Relaxed structures: amorphous Ge25Sb25Se50

A learned potential made each cell by melting and quenching, and DFT then relaxed it at 0 K.

A cell of the glass, with its volume free (24 Ge, 24 Sb and 48 Se atoms), relaxed in r2SCAN+rVV10:
96
Lattice="14.0653 0 0 0 14.0653 0 0 0 14.0653" pbc="T T T"
Se 10.225 2.324 0.302
Se 12.759 9.703 0.343
Se 12.435 5.776 0.607
Se 1.644 7.548 0.649
Ge 4.891 1.13 0.805
Sb 4.714 3.83 0.968
Sb 3.371 9.797 1.044
Se 5.096 7.075 1.484
Ge 5.856 11.508 1.545
Se 2.878 0.24 1.744
Sb 10.661 0.379 1.69
Se 9.614 7.731 1.705
Se 13.362 0.425 1.798
Se 6.806 13.957 1.839
Ge 0.082 8.822 2.033
Sb 8.565 4.301 2.201
Ge 2.928 6.023 2.238
Sb 11.289 5.972 2.902
Se 0.2 4.059 2.956
Se 1.525 10.358 3.029
Ge 9.436 10.359 3.055
Se 6.961 10.209 3.28
Sb 6.751 6.401 3.399
Ge 13.423 1.957 3.595
Se 13.05 7.761 3.82
Sb 5.064 4.147 3.94
Ge 3.752 0.311 3.976
Sb 12.667 11.829 4.086
Ge 6.246 0.419 4.164
Se 11.196 2.181 4.548
Sb 7.501 2.823 4.482
Se 9.185 12.687 4.487
Se 2.454 6.624 4.782
Se 3.173 12.34 5.098
Se 9.8 8.969 5.18
Se 2.815 2.06 5.327
Ge 1.015 4.549 5.324
Ge 0.771 12.633 5.449
Ge 0.682 1.008 5.457
Sb 6.96 12.517 5.96
Sb 12.24 9.844 6.139
Se 12.813 5.366 6.174
Sb 1.464 8.674 6.243
Sb 11.016 13.451 6.245
Ge 12.056 3.193 6.596
Se 3.869 9.542 6.566
Se 5.984 6.748 6.833
Ge 4.12 5.124 7.05
Ge 8.623 10.234 7.016
Sb 8.338 0.707 7.071
Sb 9.491 5.373 7.082
Se 13.674 1.656 7.466
Se 0.431 11.535 7.553
Se 10.707 11.33 7.884
Se 5.449 3.188 8.139
Se 10.388 3.229 8.266
Se 10.946 7.193 8.275
Se 0.993 7.418 8.506
Ge 7.526 6.355 8.611
Ge 8.88 8.408 8.778
Ge 4.142 8.926 8.863
Sb 3.417 1.551 9.01
Ge 3.203 6.523 9.1
Ge 13.23 13.038 9.24
Se 5.06 13.605 9.165
Ge 7.37 0.336 9.443
Se 6.213 10.007 9.467
Se 0.001 3.834 9.694
Se 2.776 10.806 9.851
Ge 5.979 3.536 10.52
Se 8.539 12.585 10.493
Se 1.196 0.055 10.639
Se 7.935 2.207 10.834
Sb 6.117 6.123 10.816
Se 13.052 11.117 10.939
Se 9.121 8.961 11.137
Ge 13.939 1.982 11.175
Se 11.8 0.918 11.294
Se 2.878 5.712 11.401
Sb 11.106 7.321 11.392
Sb 4.98 11.125 11.508
Sb 3.839 2.531 11.772
Se 9.798 5.163 11.846
Sb 0.303 5.273 11.853
Sb 1.618 9.586 11.859
Se 4.212 8.797 12.499
Se 5.001 0.323 12.634
Sb 12.937 13.047 12.686
Ge 7.905 6.405 12.935
Sb 8.261 13.424 12.906
Se 0.416 3.057 13.232
Se 2.062 11.504 13.536
Se 7.269 11.049 13.595
Se 10.578 12.359 13.847
Ge 11.309 7.797 14.036
Se 7.164 3.972 14.05

A cell of the glass, with its volume free (24 Ge, 24 Sb and 48 Se atoms), relaxed in r2SCAN+rVV10:
96
Lattice="13.9733 0 0 0 13.9733 0 0 0 13.9733" pbc="T T T"
Sb 0.733 10.961 0.124
Se 1.75 2.34 0.224
Sb 7.236 3.136 0.388
Sb 10.167 5.587 0.469
Se 7.928 7.48 0.532
Se 13.266 8.362 0.519
Ge 2.701 0.189 0.669
Sb 5.266 7.502 0.838
Se 12.082 13.842 0.924
Se 4.417 10.896 0.977
Se 8.654 1.175 1.297
Se 12.078 3.568 1.405
Sb 5.181 13.321 1.458
Ge 13.805 1.635 1.597
Ge 3.737 4.781 2.061
Sb 9.666 8.741 2.185
Se 1.377 5.04 2.368
Sb 8.463 11.357 2.378
Se 4.372 2.545 2.592
Se 8.927 4.843 2.649
Se 1.59 13.332 2.703
Sb 10.266 2.646 3.145
Sb 2.287 9.208 3.189
Se 5.088 6.298 3.268
Sb 12.199 10.463 3.495
Ge 0.995 1.541 3.916
Ge 1.264 6.841 3.936
Sb 10.518 12.801 3.926
Se 12.853 7.11 4.096
Se 7.386 10.613 4.66
Sb 8.599 8.167 4.858
Sb 0.758 11.069 4.874
Se 13.025 0.449 5.014
Se 7.072 2.086 5.02
Sb 4.485 8.984 5.088
Sb 4.642 2.885 5.161
Se 11.522 4.072 5.347
Ge 5.635 12.719 5.47
Se 3.578 0.469 5.63
Ge 10.789 9.589 5.638
Se 2.028 5.758 5.918
Ge 9.366 5.277 6.177
Ge 12.616 8.001 6.315
Se 3.946 11.137 6.45
Ge 12.003 2.05 6.536
Se 6.148 5.447 6.66
Ge 2.676 7.87 6.709
Sb 9.838 11.904 6.703
Ge 7.705 3.532 6.873
Se 1.319 2.736 7.038
Se 0.627 9.325 6.97
Se 9.868 1.134 7.255
Se 7.21 9.056 7.531
Se 12.323 11.911 7.614
Se 6.658 13.147 7.667
Ge 2.599 0.929 7.825
Se 12.706 6.165 7.841
Se 1.5 12.919 8.529
Se 9.471 5.795 8.634
Sb 13.328 2.622 8.799
Ge 13.252 13.789 8.842
Ge 3.857 4.036 8.896
Se 3.515 7.753 8.933
Sb 5.923 11 8.941
Sb 6.948 6.475 8.957
Ge 9.322 9.351 9.006
Sb 7.074 2.203 9.219
Se 3.903 1.612 9.621
Sb 10.003 2.374 9.601
Ge 13.324 7.187 9.907
Ge 1.769 6.691 10.178
Se 8.196 11.294 10.254
Se 6.041 4.299 10.417
Se 12.547 9.375 10.466
Se 2.069 4.414 10.606
Se 8.811 7.913 11.056
Se 10.005 0.212 11.178
Ge 12.444 13.804 11.212
Se 5.034 12.619 11.478
Se 12.515 5.752 11.591
Sb 1.747 10.215 11.569
Se 5.49 8.747 11.839
Se 13.029 2.019 11.888
Se 2.177 7.682 12.324
Ge 7.734 9.786 12.328
Se 6.179 1.695 12.455
Ge 4.198 10.645 12.531
Sb 11.289 8.483 12.643
Se 9.066 4.097 12.651
Se 1.681 13.122 12.754
Ge 12.547 12.201 13.151
Sb 6.966 13.284 13.164
Ge 10.892 1.805 13.349
Se 10.494 10.964 13.278
Ge 0.284 6.299 13.485
Se 4.384 5.24 13.784

A cell of the glass, with its volume free (24 Ge, 24 Sb and 48 Se atoms), relaxed in r2SCAN+rVV10:
96
Lattice="14.1096 0 0 0 14.1096 0 0 0 14.1096" pbc="T T T"
Se 1.617 3.321 0.11
Sb 6.377 7.855 0.16
Se 3.952 8.737 0.316
Se 0.863 11.654 0.319
Se 8.484 4.308 0.948
Se 5.517 2.035 1.135
Sb 4.405 11.176 1.13
Se 6.924 10.93 1.52
Se 11.28 10.188 1.931
Ge 13.62 10.813 2.026
Se 8.6 0.468 2.067
Ge 9.597 2.597 2.35
Sb 12.198 2.134 2.669
Se 6.676 7.326 2.709
Se 0.285 8.654 2.737
Se 14.079 5.061 2.949
Sb 10.935 13.638 2.893
Se 3.57 5.479 3.053
Se 5.103 13.695 3.372
Sb 5.661 4.022 3.538
Se 11.056 6.391 3.454
Ge 12.108 8.523 3.452
Se 14.015 12.648 3.48
Se 2.154 1.704 3.574
Ge 6.693 9.642 3.673
Ge 1.894 4.04 3.811
Se 4.159 10.098 4.083
Ge 4.439 1.684 4.308
Se 8.698 3.522 4.477
Ge 8.857 6.712 4.939
Se 9.103 11.251 5.154
Ge 4.56 12.166 5.246
Se 10.959 0.36 5.389
Sb 13.204 5.606 5.363
Sb 0.806 11.172 5.41
Se 12.131 9.118 5.76
Sb 7.399 0.599 5.958
Ge 9.683 9.037 5.998
Ge 5.286 5.138 6.106
Se 12.382 3.31 6.22
Se 1.441 4.176 6.173
Se 2.449 12.977 6.245
Se 4.941 1.376 6.626
Ge 9.997 3.283 6.588
Se 6.41 7.3 6.609
Se 2.29 8.087 6.62
Ge 10.573 12.483 6.639
Ge 3.019 5.85 6.991
Ge 12.994 11.923 7.099
Sb 6.601 12.142 7.237
Se 9.888 5.734 7.303
Se 6.393 3.941 7.93
Se 13.448 0.051 8.147
Ge 7.65 5.93 8.169
Sb 8.504 1.574 8.388
Se 9.773 9.363 8.403
Se 2.38 1.721 8.642
Sb 0.525 7.738 8.568
Se 13.819 10.522 8.902
Sb 7.215 9.58 8.957
Ge 2.247 11.376 8.959
Sb 9.493 13.065 9.012
Se 2.263 5.461 9.234
Se 5.212 13.137 9.291
Ge 1.474 13.793 9.459
Ge 11.75 0.093 9.964
Se 13.271 3.711 10.022
Se 7.664 6.746 10.39
Se 4.426 8.372 10.413
Sb 5.1 5.872 10.61
Ge 2.073 8.283 10.712
Sb 1.829 2.837 10.948
Se 12.131 7.376 10.912
Se 9.663 3.516 11.022
Ge 6.311 12.553 11.349
Ge 11.759 2.259 11.41
Se 7.21 10.336 11.464
Se 2.207 10.631 11.454
Se 10.642 10.747 11.457
Ge 12.407 12.395 11.615
Se 0.911 0.419 11.693
Ge 13.405 5.466 11.69
Se 4.374 1.922 11.8
Se 8.154 14.029 11.908
Ge 14.087 10.712 12.411
Sb 1.394 6.762 12.799
Sb 9.783 5.261 12.913
Se 4.632 12.712 13.015
Sb 6.518 3.193 13.134
Sb 13.034 8.302 13.211
Sb 9.312 12.077 13.257
Sb 4.815 5.508 13.486
Se 11.548 13.434 13.665
Sb 13.226 2.133 13.992
Sb 3.267 1.225 14.078
Sb 12.368 4.931 14.081

A cell of the glass, with its volume free (24 Ge, 24 Sb and 48 Se atoms), relaxed in r2SCAN+rVV10:
96
Lattice="13.9685 0 0 0 13.9685 0 0 0 13.9685" pbc="T T T"
Ge 1.329 8.545 0.231
Sb 8.226 12.42 0.284
Ge 6.377 2.375 0.432
Sb 5.301 8.568 0.431
Sb 0.699 12.193 0.775
Se 11.028 2.071 1.078
Ge 13.398 2.464 1.132
Se 3.496 1.587 1.244
Se 10.486 11.875 1.394
Se 8.056 0.808 1.567
Se 5.019 12.34 1.674
Se 7.585 9.342 1.794
Se 13.897 4.68 1.863
Ge 11.22 4.996 2.312
Sb 4.261 5.558 2.28
Se 8.186 5.646 2.594
Se 1.493 8.573 2.621
Se 13.947 0.864 2.817
Sb 13.044 9.544 2.796
Sb 6.396 3.799 2.979
Ge 6.34 10.85 3.039
Ge 6.079 0.277 3.127
Se 11.376 7.421 3.226
Ge 2.219 1.679 3.281
Ge 3.025 11.774 3.392
Ge 10.109 12.695 3.757
Sb 2.204 4.35 3.982
Se 7.585 12.464 4.353
Se 4.653 10.157 4.486
Sb 8.225 7.357 4.644
Se 3.245 0.078 4.727
Se 10.34 10.53 4.931
Sb 13.146 3.989 5.299
Se 10.861 2.729 5.516
Ge 11.853 6.459 5.451
Sb 12.911 10.675 5.468
Se 5.905 6.518 5.556
Se 2.067 7.169 5.69
Se 6.95 1.771 5.887
Se 3.569 3.748 6.22
Se 9.638 5.923 6.329
Se 2.121 10.808 6.325
Sb 11.139 0.284 6.422
Se 0.268 0.845 6.657
Sb 13.016 8.296 7.118
Sb 5.712 11.877 7.146
Ge 8.684 0.948 7.327
Ge 2.962 8.767 7.277
Ge 2.232 5.463 7.432
Ge 5.393 8.052 7.377
Se 7.151 9.7 7.355
Sb 2.673 1.241 7.605
Sb 6.548 3.733 7.617
Se 13.884 4.731 7.699
Sb 10.347 8.989 7.935
Ge 2.447 12.342 8.283
Sb 12.683 1.409 8.692
Se 8.815 2.91 8.734
Se 7.59 13.143 8.677
Sb 11.084 11.506 9.107
Se 5.311 1.927 9.307
Se 5.455 6.665 9.348
Se 4.404 11.251 9.28
Se 0.387 11.532 9.251
Se 2.02 8.404 9.397
Ge 11.125 4.705 9.536
Se 1.817 2.888 9.562
Ge 2.947 6.173 9.812
Ge 10.433 7.753 10.312
Se 9.081 5.849 10.527
Se 12.604 6.687 10.519
Sb 8.645 11.11 10.545
Sb 0.159 13.71 10.632
Sb 7.411 1.111 10.905
Ge 3.575 2.244 11.043
Se 11.628 2.932 11.296
Ge 6.921 8.205 11.276
Sb 12.523 10.322 11.385
Ge 3.483 13.732 11.545
Se 9.426 13.199 11.991
Se 4.636 4.082 12.182
Se 10.089 9.318 12.205
Se 5.673 10.072 12.328
Se 5.775 13.912 12.551
Se 8.004 3.372 12.722
Ge 13.122 5.82 12.862
Sb 12.45 12.831 12.856
Se 0.489 1.951 13.031
Se 2.797 7.125 12.985
Ge 10.341 3.433 13.175
Se 2.037 10.563 13.182
Se 6.697 6.739 13.251
Ge 2.137 0.264 13.68
Se 13.009 8.135 13.819
Se 10.713 5.72 13.857
Sb 2.75 4.613 13.956

A cell of the glass, with its volume free (24 Ge, 24 Sb and 48 Se atoms), relaxed in r2SCAN+rVV10:
96
Lattice="14.043 0 0 0 14.043 0 0 0 14.043" pbc="T T T"
Sb 10.641 8.941 0.047
Sb 8.025 4.706 0.258
Ge 10.595 11.578 0.417
Sb 13.877 7.633 0.489
Se 3.823 5.013 0.75
Sb 1.826 2.895 1.205
Se 12.647 5.318 1.251
Se 4.027 12.3 1.405
Se 10.676 1.07 1.476
Sb 7.085 7.153 1.524
Se 7.321 10.457 1.91
Sb 13.555 12.236 2.257
Sb 4.089 1.477 2.394
Se 13.996 1.288 2.579
Sb 9.547 8.29 2.658
Ge 5.899 12.056 2.813
Sb 10.752 12.82 2.818
Sb 5.598 3.936 2.878
Ge 11.174 6.14 2.907
Sb 1.15 8.732 2.959
Se 12.634 9.774 2.982
Se 7.103 0.147 3.066
Se 3.818 7.536 3.17
Se 9.916 4.149 3.366
Se 1.405 4.576 4.054
Ge 3.678 5.261 4.1
Ge 0.528 6.758 4.622
Ge 0.951 0.724 4.678
Se 3.24 1.277 4.868
Se 4.823 11.64 4.903
Se 12.28 6.474 5.103
Sb 8.437 5.171 5.234
Ge 8.127 13.828 5.214
Se 6.77 3.26 5.305
Se 8.753 11.498 5.264
Se 0.675 12.392 5.276
Ge 4.509 7.945 5.453
Se 6.844 8.384 5.452
Se 10.013 1.131 5.572
Ge 11.684 9.683 5.775
Sb 12.054 12.489 5.889
Ge 6.67 10.662 5.992
Se 4.147 5.81 6.365
Se 13.782 1.744 6.452
Se 3.087 9.394 6.63
Ge 1.346 7.739 6.807
Se 6.494 0.241 6.895
Se 13.796 9.557 7.239
Se 10.058 4.492 7.252
Sb 13.968 13.557 7.844
Sb 9.101 2.167 7.971
Se 10.21 8.77 8.019
Sb 13.948 4.733 8.206
Se 2.837 0.308 8.306
Se 4.68 3.07 8.301
Se 6.429 10.691 8.375
Se 6.758 6.458 8.496
Ge 12.481 7.757 8.52
Se 9.701 12.823 8.63
Ge 7.316 12.897 8.631
Se 1.521 6.64 8.941
Sb 3.283 11.935 9.308
Ge 8.965 5.827 9.523
Ge 5.95 4.579 9.611
Ge 3.218 2.074 9.912
Ge 11.263 2.504 9.913
Sb 9.748 10.547 9.932
Se 13.398 1.227 10.105
Ge 0.965 3.145 10.104
Se 7.969 3.594 10.42
Sb 12.054 5.057 10.409
Se 12.181 11.19 10.363
Se 3.395 9.079 10.589
Se 6.678 13.978 10.611
Se 1.283 12.217 10.97
Sb 12.9 8.796 11.093
Se 4.459 5.205 11.355
Ge 4.676 12.772 11.424
Ge 1.298 9.878 11.494
Se 6.826 9.174 11.655
Ge 3.781 0.952 12.064
Se 10.742 2.225 12.337
Sb 13.971 4.081 12.43
Se 9.12 6.175 12.441
Se 1.197 6.338 12.655
Se 9.083 12.472 12.852
Sb 4.361 8.824 13.04
Se 5.574 1.891 13.33
Ge 5.517 4.325 13.287
Se 1.823 0.913 13.401
Ge 8.167 8.223 13.353
Sb 5.682 11.326 13.524
Sb 8.815 0.873 13.6
Se 12.822 12.387 13.68
Ge 12.64 0.955 13.821
Se 1.755 9.785 13.809

A cell of the glass, with its volume free (24 Ge, 24 Sb and 48 Se atoms), relaxed in r2SCAN+rVV10:
96
Lattice="14.0291 0 0 0 14.0291 0 0 0 14.0291" pbc="T T T"
Se 0.874 7.211 0.009
Sb 12.411 12.264 0.04
Ge 8.142 3.755 0.223
Sb 2.446 9.474 0.279
Ge 5.733 11.534 0.569
Sb 4.713 1.322 0.794
Sb 10.714 6.437 0.934
Sb 4.692 5.917 1.239
Se 5.623 9.265 1.272
Se 0.246 4.265 1.502
Se 8.264 7.054 1.545
Se 2.204 0.917 1.794
Se 11.383 1.644 1.818
Se 9.577 13.067 1.816
Ge 9.061 10.51 1.886
Ge 2.624 12.615 2.152
Ge 5.835 13.341 2.25
Ge 0.07 6.604 2.412
Se 11.452 10.011 2.44
Sb 13.233 13.831 2.422
Sb 4.942 3.459 2.731
Ge 12.533 3.416 2.812
Se 0.847 11.253 2.772
Sb 7.825 3.585 2.91
Se 10.85 5.088 3.205
Ge 7.886 13.314 3.536
Se 2.327 6.836 3.568
Se 4.327 12.086 3.662
Sb 11.27 12.19 3.834
Se 8.098 11.028 4.187
Sb 2.138 2.238 4.579
Ge 8.175 1.509 4.741
Sb 8.131 5.989 4.696
Se 5.541 6.397 4.796
Se 13.365 3.013 4.969
Se 4.581 1.222 5.144
Sb 1.765 10.064 5.227
Se 10.274 1.173 5.747
Sb 0.55 0.268 5.829
Ge 1.715 6.502 5.842
Se 13.398 6.253 5.875
Se 13.271 10.389 5.914
Se 10.247 7.994 5.963
Ge 5.122 4.804 6.537
Ge 2.268 12.407 6.527
Ge 11.196 3.422 6.556
Se 2.675 4.401 6.673
Sb 6.666 2.609 6.773
Se 8.511 4.55 6.845
Se 6.615 9.368 6.826
Se 6.609 13.066 6.897
Ge 4.327 13.707 6.949
Se 2.586 8.193 7.28
Ge 8.946 9.305 7.361
Se 9.906 11.476 7.671
Sb 12.541 7.803 7.821
Sb 12.972 12.065 7.946
Se 12.035 2.045 8.651
Se 5.655 5.739 8.658
Se 1.503 11.867 8.797
Se 4.052 1.105 8.876
Se 10.847 6.135 8.984
Ge 3.331 6.218 9.112
Sb 1.448 0.756 9.243
Ge 9.605 0.559 9.292
Sb 7.371 12.506 9.29
Sb 6.296 9.71 9.354
Se 8.581 8.424 9.607
Se 0.363 6.874 9.697
Se 8.24 2.512 10.046
Se 12.425 10.359 9.987
Se 1.464 3.41 10.245
Ge 13.047 3.411 10.336
Sb 9.936 10.855 10.682
Sb 12.42 5.934 11.019
Sb 5.331 13.366 11.154
Ge 3.996 7.104 11.484
Se 10.217 13.588 11.547
Sb 12.928 13.657 11.525
Ge 6.701 1.65 11.604
Se 1.851 0.028 11.784
Se 3.23 9.338 11.822
Se 5.019 3.385 11.889
Se 6.482 6.985 12.016
Ge 12.988 8.904 12.112
Se 12.781 2.12 12.413
Ge 1.397 2.322 12.629
Se 7.049 11.859 12.643
Se 10.675 9.377 12.831
Se 0.377 10.834 13.1
Se 10.214 4.471 13.334
Ge 6.184 4.967 13.303
Sb 2.67 5.457 13.264
Se 7.794 1.425 13.753
Ge 7.671 8.821 13.877
Se 3.442 12.095 13.951
